Relaxed surfaces of LiTeCs (P4/nmm)

Miller indices refer to the conventional cell with roughly a = 5.0 Å, c = 8.4 Å. A slab's termination, or an adsorbate's site, needn't be the most stable one. Unless it was free, the lattice is the bulk crystal's, which may come from another functional.

A (100) slab (12 Cs, 12 Li and 12 Te atoms), relaxed in r2SCAN+rVV10 with the first 18 atoms held:
36
Lattice="5.0126 0 0 0 16.4778 0 0 0 31.4179" pbc="T T F"
Li 1.253 0 13.203
Te 3.759 1.441 13.203
Cs 3.759 5.408 13.203
Li 1.253 8.239 13.203
Te 3.759 9.68 13.203
Cs 3.759 13.647 13.203
Li 3.759 0 15.709
Cs 1.253 2.831 15.709
Te 1.253 6.797 15.709
Li 3.759 8.239 15.709
Cs 1.253 11.07 15.709
Te 1.253 15.036 15.709
Li 1.253 0 18.215
Te 3.759 1.441 18.215
Cs 3.759 5.408 18.215
Li 1.253 8.239 18.215
Te 3.759 9.68 18.215
Cs 3.759 13.647 18.215
Cs 3.759 5.195 8.034
Te 3.759 1.56 8.377
Li 1.253 0.247 8.525
Te 1.253 6.965 10.487
Cs 1.253 11.155 10.537
Li 3.759 16.308 10.553
Cs 1.253 2.876 10.81
Te 1.253 14.944 10.769
Li 3.759 8.014 11.048
Li 3.759 16.253 20.37
Te 1.253 6.705 20.649
Cs 1.253 11.115 20.608
Cs 1.253 2.916 20.881
Li 3.759 8.069 20.865
Te 1.253 15.204 20.931
Li 1.253 8.485 22.893
Te 3.759 9.799 23.041
Cs 3.759 13.433 23.383

A (100) slab (8 Cs, 8 Li and 8 Te atoms), relaxed in r2SCAN+rVV10 with the first 6 atoms held:
24
Lattice="5.0126 0 0 0 8.2389 0 0 0 33.9243" pbc="T T F"
Li 3.759 0 15.709
Cs 1.253 2.831 15.709
Te 1.253 6.797 15.709
Li 1.253 0 18.215
Te 3.759 1.441 18.215
Cs 3.759 5.408 18.215
Cs 3.759 5.616 7.964
Te 3.759 1.644 8.321
Li 1.253 0.595 8.556
Te 1.253 6.859 10.599
Li 3.759 0.132 10.677
Cs 1.253 3.029 10.844
Li 1.253 0.033 13.193
Te 3.759 1.451 13.241
Cs 3.759 5.478 13.163
Te 1.253 6.788 20.683
Li 3.759 8.206 20.731
Cs 1.253 2.761 20.762
Cs 3.759 5.21 23.08
Li 1.253 8.107 23.247
Te 3.759 1.38 23.325
Li 3.759 7.644 25.368
Te 1.253 6.595 25.604
Cs 1.253 2.622 25.96
